Relaxed structures from a DFT study of interstitial Cl in amorphous In-Ga oxide (In:Ga = 1:5)

They can include metastable forms and reference structures, such as a clean host or a free molecule. Learned potentials proposed many of the starting structures, and made any amorphous part.

A periodic cell (ClGa60In12O108, charge -1), relaxed in r2SCAN:
181
Lattice="13.0556 0 0 0 13.0556 0 0 0 13.0556" pbc="T T T"
Ga 9.653 10.05 0.033
O 11.602 5.077 0.224
In 7.8 7.73 0.226
O 9.154 11.776 0.227
Ga 11.3 7.029 0.271
O 11.355 9.303 0.268
O 9.524 6.551 0.547
Ga 0.326 4.627 0.667
O 0.067 2.743 0.812
In 1.964 7.675 0.753
Ga 4.509 9.227 0.804
O 2.048 5.555 1.049
O 7.157 5.726 0.998
O 3.937 0.667 1.112
O 5.702 3.307 1.06
O 3.926 10.941 1.149
Ga 4 2.454 1.159
Ga 5.481 5.136 1.253
O 9.261 3.676 1.382
O 8.571 9.298 1.401
O 6.473 12.429 1.399
O 10.195 0.659 1.725
Ga 1.418 11.051 1.74
O 12.537 11.173 1.678
Ga 8.734 5.391 1.8
O 1.104 9.167 2.049
Ga 12.223 9.292 1.994
Ga 4.718 12.385 2.025
O 11.611 7.474 2.131
O 3.772 8.177 2.09
In 8.437 12.188 2.215
O 0.058 0.615 2.332
O 2.981 3.292 2.4
Ga 11.576 12.61 2.545
Ga 0.086 2.478 2.677
O 0.263 4.427 2.692
O 4.578 5.682 2.736
Ga 2.743 5.152 2.776
O 6.704 7.742 2.805
In 9.449 2.277 2.907
Ga 7.891 9.064 3.103
O 10.219 11.391 3.095
Ga 4.978 7.482 3.341
O 1.966 11.832 3.275
O 9.336 5.862 3.47
O 8.156 0.8 3.567
O 11.432 2.65 3.617
O 1.494 6.731 3.636
Ga 10.58 7.252 3.612
O 7.534 10.805 3.553
O 7.596 3.746 3.781
O 4.664 11.955 3.811
O 12.188 9.373 3.919
Ga 0.879 0.152 4.039
O 9.49 8.688 4.002
O 1.313 1.99 4.121
Ga 0.221 5.55 4.155
O 4.742 2.138 4.286
Ga 3.021 2.732 4.355
In 1.07 8.62 4.415
Ga 10.568 10.162 4.41
O 12.141 12.773 4.476
O 2.761 4.589 4.604
Ga 6.087 11.057 4.636
O 5.537 9.342 4.723
Ga 6.12 3.154 4.79
O 11.75 6.47 4.819
Ga 8.557 4.888 4.857
Ga 3.15 11.523 4.855
O 4.102 7.198 5.002
O 2.674 9.708 5.143
Ga 7.939 0.556 5.341
Ga 11.641 3.371 5.277
O 9.829 3.723 5.549
O 0.093 4.347 5.616
O 1.913 12.721 5.604
O 5.489 4.669 5.704
Ga 3.808 5.559 5.839
Ga 4.205 8.861 5.835
O 6.709 12.372 5.783
O 10.641 10.95 6.045
O 9.631 0.663 6.118
O 7.371 2.223 6.06
Ga 11.218 12.695 6.059
O 8.014 5.749 6.335
O 0.371 8.135 6.428
Ga 11.782 7.33 6.544
O 4.224 11.484 6.505
O 2.668 2.687 6.564
O 10.206 8.303 6.563
O 11.503 2.376 6.818
Ga 9.6 2.406 6.871
Ga 1.372 3.948 6.937
O 2.317 5.493 7.105
Cl 7.771 9.962 7.137
Ga 6.372 5.427 7.227
Ga 1.313 12.369 7.275
Ga 5.645 12.563 7.31
O 12.64 13.007 7.256
O 5.076 1.272 7.371
O 4.668 6.305 7.59
O 4.505 9.021 7.646
Ga 10.158 9.964 7.612
O 11.142 6.191 7.828
In 9.055 6.995 7.832
Ga 3.399 1.729 7.949
Ga 6.838 2.09 7.88
O 1.86 10.763 7.933
Ga 12.623 1.675 8.087
O 6.149 3.804 8.236
O 7.255 0.309 8.323
Ga 3.701 10.615 8.271
O 7.008 6.794 8.427
In 0.744 9.029 8.352
O 11.829 9.588 8.447
O 1.934 0.614 8.5
O 8.756 2.566 8.469
O 0.604 3.183 8.483
O 10.08 11.767 8.546
Ga 3.086 6.213 8.645
Ga 5.595 7.927 8.716
O 5.049 11.773 8.883
O 2.317 7.83 8.978
O 9.544 8.802 9.185
Ga 8.558 12.533 9.303
O 11.522 1.138 9.392
O 9.252 5.617 9.483
O 4.017 2.295 9.644
Ga 4.997 3.885 9.681
Ga 11.185 5.761 9.65
O 0.124 5.759 9.756
O 3.458 4.879 9.87
O 6.394 9.164 9.901
Ga 11.265 12.35 9.932
In 10.009 2.39 10.203
O 4.551 7.361 10.211
Ga 11.325 8.996 10.186
Ga 8.199 9.426 10.244
O 3.516 10.16 10.186
Ga 1.275 0.386 10.304
Ga 0.204 3.88 10.289
O 11.377 3.97 10.26
Ga 5.881 10.919 10.259
O 7.737 11.261 10.315
O 0.073 12.074 10.291
O 0.253 8.862 10.511
Ga 7.929 5.24 10.65
O 9.557 0.309 10.698
Ga 3.006 8.41 10.694
O 6.353 4.154 10.894
O 0.549 1.943 11.016
O 11.279 7.217 10.959
O 10.966 10.678 11.021
Ga 0.313 7.052 11.112
O 2.863 0.091 11.186
Ga 3.954 1.541 11.368
O 7.267 6.742 11.413
O 2.177 6.947 11.568
O 8.807 3.865 11.675
Ga 5.502 7.045 11.734
O 5.725 1.307 11.768
O 0.909 4.445 11.913
O 8.813 8.988 11.875
O 5.464 11.597 11.898
In 2.898 4.951 11.978
In 3.326 11.279 12.079
O 10.754 2.213 12.321
In 12.591 11.053 12.3
Ga 12.566 1.618 12.538
O 3.463 2.938 12.46
In 7.002 2.876 12.507
O 3.144 9.058 12.549
O 11.767 13.003 12.553
Ga 6.534 12.949 12.69
Ga 9.86 0.411 12.775
O 4.63 5.815 12.786
O 8.037 1.077 12.89
Ga 10.283 3.905 12.877
O 5.854 8.478 12.899
O 0.059 7.189 12.981
O 1.451 11.334 12.98

A periodic cell (ClGa60In12O108, charge -1), relaxed in HSE06:
181
Lattice="13.0556 0 0 0 13.0556 0 0 0 13.0556" pbc="T T T"
Ga 9.639 10.041 0.067
O 11.625 5.046 0.236
In 7.822 7.71 0.191
Ga 11.316 6.97 0.303
O 11.363 9.369 0.278
O 9.146 11.768 0.252
O 9.535 6.509 0.519
Ga 0.349 4.594 0.668
In 1.95 7.685 0.73
O 0.08 2.724 0.82
Ga 4.509 9.222 0.796
O 5.715 3.321 1.034
O 7.159 5.763 1.031
O 3.951 0.683 1.124
Ga 4.015 2.465 1.148
O 2.031 5.574 1.051
O 3.95 10.945 1.117
Ga 5.487 5.146 1.234
O 9.276 3.683 1.408
O 8.576 9.235 1.407
O 6.473 12.447 1.401
O 10.183 0.658 1.73
Ga 1.404 11.046 1.741
O 12.543 11.184 1.712
Ga 8.732 5.393 1.811
O 1.098 9.161 2.034
Ga 12.226 9.297 1.988
Ga 4.715 12.384 2.018
O 11.586 7.49 2.125
O 3.774 8.18 2.082
In 8.432 12.206 2.227
O 0.041 0.621 2.347
O 3 3.305 2.387
Ga 11.568 12.614 2.556
Ga 0.084 2.476 2.689
O 0.276 4.418 2.699
O 4.57 5.685 2.71
Ga 2.743 5.156 2.765
In 9.463 2.273 2.908
O 6.697 7.734 2.878
Ga 7.886 9.054 3.111
O 10.21 11.401 3.103
Ga 4.964 7.47 3.334
O 1.972 11.835 3.262
O 9.334 5.872 3.475
O 7.519 10.803 3.523
O 8.177 0.808 3.581
O 11.429 2.661 3.626
Ga 10.579 7.26 3.621
O 1.483 6.735 3.657
O 7.598 3.753 3.798
O 4.656 11.949 3.802
O 12.19 9.363 3.914
Ga 0.879 0.145 4.033
O 9.497 8.7 4.003
O 1.334 1.979 4.103
Ga 0.226 5.54 4.162
O 4.746 2.155 4.296
Ga 3.029 2.741 4.329
In 1.06 8.612 4.43
Ga 10.577 10.168 4.404
O 12.138 12.78 4.482
O 2.768 4.592 4.592
Ga 6.089 11.072 4.623
Ga 6.124 3.166 4.797
O 11.751 6.468 4.815
O 5.543 9.371 4.762
Ga 8.56 4.896 4.864
Ga 3.145 11.516 4.853
O 4.106 7.203 5.001
O 2.667 9.7 5.135
Ga 11.632 3.376 5.287
Ga 7.941 0.561 5.352
O 9.825 3.727 5.56
O 0.094 4.336 5.619
O 1.895 12.697 5.595
O 5.489 4.676 5.707
Ga 3.811 5.562 5.832
Ga 4.204 8.865 5.835
O 6.702 12.382 5.776
O 10.656 10.946 6.04
O 9.632 0.663 6.127
O 7.371 2.223 6.067
Ga 11.219 12.692 6.064
O 8.017 5.743 6.346
O 0.358 8.127 6.429
Ga 11.769 7.326 6.545
O 4.203 11.502 6.514
O 2.663 2.679 6.577
O 10.192 8.29 6.568
O 11.493 2.382 6.822
Ga 9.595 2.407 6.876
Ga 1.374 3.939 6.942
O 2.331 5.474 7.105
Ga 6.371 5.437 7.226
Cl 7.794 10.001 7.151
Ga 1.315 12.372 7.275
Ga 5.638 12.562 7.307
O 12.646 13.021 7.252
O 5.079 1.269 7.397
O 4.67 6.311 7.583
O 4.496 9.026 7.647
Ga 10.16 9.958 7.605
O 11.133 6.188 7.826
In 9.051 6.992 7.839
Ga 6.841 2.089 7.883
O 1.851 10.76 7.923
Ga 3.398 1.729 7.956
Ga 12.607 1.679 8.085
O 6.153 3.807 8.234
O 7.259 0.31 8.324
In 0.749 9.025 8.337
Ga 3.692 10.617 8.274
O 7.004 6.825 8.399
O 11.832 9.568 8.423
O 1.95 0.599 8.508
O 8.764 2.555 8.479
O 0.598 3.173 8.484
O 10.092 11.772 8.54
Ga 3.099 6.212 8.633
Ga 5.599 7.95 8.718
O 5.056 11.754 8.875
O 2.313 7.816 8.967
O 9.546 8.806 9.181
Ga 8.572 12.537 9.289
O 11.52 1.134 9.391
O 9.242 5.618 9.485
O 4.007 2.308 9.649
Ga 11.18 5.754 9.642
Ga 5.006 3.882 9.679
O 0.116 5.735 9.766
O 3.491 4.901 9.875
O 6.408 9.181 9.902
Ga 11.272 12.342 9.924
In 10.019 2.377 10.208
O 4.556 7.392 10.213
Ga 11.339 8.996 10.166
Ga 8.215 9.441 10.24
O 3.471 10.165 10.184
Ga 1.276 0.39 10.308
Ga 0.191 3.87 10.296
O 11.367 3.963 10.259
Ga 5.908 10.937 10.252
O 7.753 11.271 10.309
O 0.07 12.091 10.307
O 0.261 8.844 10.469
O 9.569 0.306 10.695
Ga 7.938 5.224 10.661
Ga 2.99 8.409 10.68
O 6.372 4.128 10.882
O 11.284 7.217 10.92
O 0.533 1.937 11.022
O 10.994 10.677 10.995
Ga 0.298 7.053 11.094
O 2.853 0.099 11.208
Ga 3.943 1.549 11.37
O 7.254 6.72 11.413
O 2.163 6.949 11.564
O 8.806 3.86 11.695
Ga 5.496 7.058 11.733
O 5.709 1.304 11.775
O 0.924 4.426 11.915
O 8.811 9.005 11.878
O 5.459 11.603 11.882
In 2.898 4.962 11.963
In 3.315 11.27 12.067
O 10.75 2.212 12.329
In 12.57 11.07 12.317
Ga 12.556 1.615 12.545
In 6.995 2.856 12.486
O 3.469 2.952 12.457
O 3.15 9.044 12.543
O 11.756 13.005 12.578
Ga 6.517 12.947 12.692
Ga 9.848 0.397 12.775
O 4.632 5.807 12.767
O 8.028 1.067 12.862
Ga 10.277 3.898 12.892
O 5.864 8.458 12.92
O 0.04 7.218 12.959
O 1.441 11.3 12.978

A periodic cell (Ga60In12O108), relaxed in r2SCAN:
180
Lattice="13.0556 0 0 0 13.0556 0 0 0 13.0556" pbc="T T T"
In 7.818 7.739 0.132
O 11.609 5.098 0.244
O 9.237 11.777 0.224
Ga 11.325 7.061 0.3
O 11.362 9.266 0.282
O 9.538 6.57 0.52
Ga 0.338 4.654 0.636
In 1.981 7.661 0.749
O 0.119 2.776 0.803
Ga 4.527 9.201 0.775
O 5.741 3.26 1.016
O 2.069 5.518 1.008
O 7.151 5.782 1.014
O 4.03 0.609 1.074
Ga 4.035 2.397 1.137
Ga 5.508 5.08 1.19
O 3.939 10.896 1.198
O 8.537 9.305 1.321
O 9.241 3.685 1.355
O 6.523 12.396 1.388
O 10.192 0.673 1.741
O 12.562 11.187 1.665
Ga 8.739 5.408 1.768
Ga 1.489 11.045 1.757
O 3.753 8.101 2.008
Ga 12.236 9.31 2.016
Ga 4.779 12.335 2.036
O 11.647 7.478 2.148
O 1.121 9.179 2.054
In 8.482 12.19 2.208
O 0.064 0.628 2.339
O 2.988 3.191 2.382
Ga 11.585 12.622 2.564
Ga 0.113 2.493 2.668
O 0.361 4.444 2.697
Ga 2.702 5.033 2.722
O 4.562 5.567 2.671
O 6.582 7.857 2.742
In 9.418 2.294 2.91
Ga 7.864 9.08 3.042
O 10.251 11.383 3.111
Ga 4.925 7.327 3.228
O 2.01 11.855 3.284
O 9.331 5.863 3.445
O 7.564 10.819 3.533
O 8.171 0.77 3.6
O 11.436 2.696 3.566
O 1.51 6.765 3.644
Ga 10.569 7.251 3.594
O 7.636 3.706 3.774
O 4.739 11.919 3.838
O 9.47 8.691 3.935
O 12.205 9.404 3.938
Ga 0.895 0.162 4.039
O 1.309 2 4.141
Ga 0.237 5.588 4.148
O 4.761 2.106 4.288
Ga 3.04 2.702 4.375
In 1.125 8.659 4.396
Ga 10.558 10.138 4.437
O 12.159 12.77 4.485
O 2.782 4.573 4.568
Ga 6.168 11.066 4.68
Ga 6.141 3.127 4.784
Ga 8.586 4.871 4.84
O 11.743 6.477 4.801
O 4.167 7.205 4.937
Ga 3.191 11.547 4.87
O 5.872 9.363 5.098
O 2.798 9.702 5.077
Ga 11.671 3.376 5.238
Ga 7.969 0.533 5.376
O 9.866 3.734 5.559
O 0.101 4.376 5.598
O 1.921 12.724 5.603
O 5.512 4.671 5.65
Ga 3.822 5.567 5.789
Ga 4.315 8.849 5.806
O 6.875 12.242 5.937
O 7.381 2.205 6.051
O 10.55 10.99 6.067
Ga 11.231 12.716 6.058
O 9.654 0.673 6.152
O 8.032 5.773 6.288
O 0.38 8.197 6.404
O 2.687 2.692 6.536
Ga 11.795 7.371 6.487
O 10.256 8.405 6.467
O 4.216 11.563 6.532
O 11.569 2.341 6.758
Ga 9.667 2.416 6.878
Ga 1.386 3.959 6.896
O 2.319 5.51 7.054
Ga 6.378 5.453 7.171
O 5.105 1.309 7.344
Ga 1.328 12.363 7.271
Ga 5.652 12.606 7.326
O 12.642 12.963 7.279
O 4.66 6.304 7.525
O 4.479 9.025 7.641
Ga 10.315 9.982 7.652
O 11.128 6.27 7.784
In 9.05 7.041 7.756
Ga 3.416 1.737 7.923
Ga 6.882 2.125 7.877
O 1.863 10.755 7.927
Ga 12.675 1.667 8.058
O 6.177 3.836 8.199
O 6.992 6.839 8.34
In 0.8 8.991 8.332
Ga 3.716 10.634 8.258
O 7.277 0.36 8.374
O 0.624 3.202 8.446
O 1.923 0.642 8.477
O 8.8 2.612 8.458
Ga 3.103 6.197 8.603
O 11.843 9.462 8.576
O 10.097 11.757 8.6
Ga 5.577 7.941 8.7
O 9.11 9.004 8.716
O 5.058 11.805 8.883
O 2.344 7.803 8.973
O 11.541 1.178 9.358
Ga 8.577 12.58 9.352
O 9.267 5.718 9.461
O 4.04 2.3 9.613
Ga 5.02 3.891 9.641
Ga 11.198 5.829 9.602
O 0.138 5.797 9.695
O 3.477 4.872 9.836
O 6.386 9.224 9.812
Ga 11.294 12.409 9.953
In 10.047 2.433 10.194
Ga 0.207 3.907 10.227
O 11.386 4.032 10.209
O 4.559 7.366 10.187
Ga 8.185 9.486 10.184
O 3.55 10.173 10.175
Ga 1.296 0.416 10.297
Ga 5.841 10.936 10.274
O 7.71 11.311 10.326
O 0.082 12.113 10.325
Ga 11.611 9.053 10.388
Ga 7.952 5.248 10.602
O 0.444 8.839 10.558
O 9.62 0.33 10.713
Ga 3.006 8.424 10.687
O 6.386 4.144 10.848
O 11.32 7.28 10.927
O 0.567 1.984 10.986
Ga 0.403 6.98 11.12
O 11.045 10.693 11.086
O 2.886 0.09 11.153
Ga 3.989 1.53 11.327
O 7.264 6.74 11.363
O 8.832 3.889 11.639
O 2.246 6.921 11.583
O 5.761 1.29 11.716
Ga 5.496 7.016 11.702
O 8.892 8.983 11.756
O 0.891 4.499 11.856
O 5.456 11.587 11.928
In 2.914 4.905 11.951
In 3.335 11.285 12.087
O 10.777 2.266 12.307
O 3.474 2.9 12.446
In 7.035 2.859 12.449
In 12.611 11.182 12.417
Ga 12.593 1.691 12.516
O 3.134 9.085 12.533
O 11.787 0.032 12.574
O 4.66 5.757 12.736
Ga 6.532 12.951 12.694
Ga 9.881 0.443 12.793
O 5.855 8.47 12.834
O 8.056 1.071 12.879
Ga 10.284 3.943 12.872
O 0.086 7.161 12.974
Ga 9.675 10.044 13.034
O 1.494 11.409 13.017
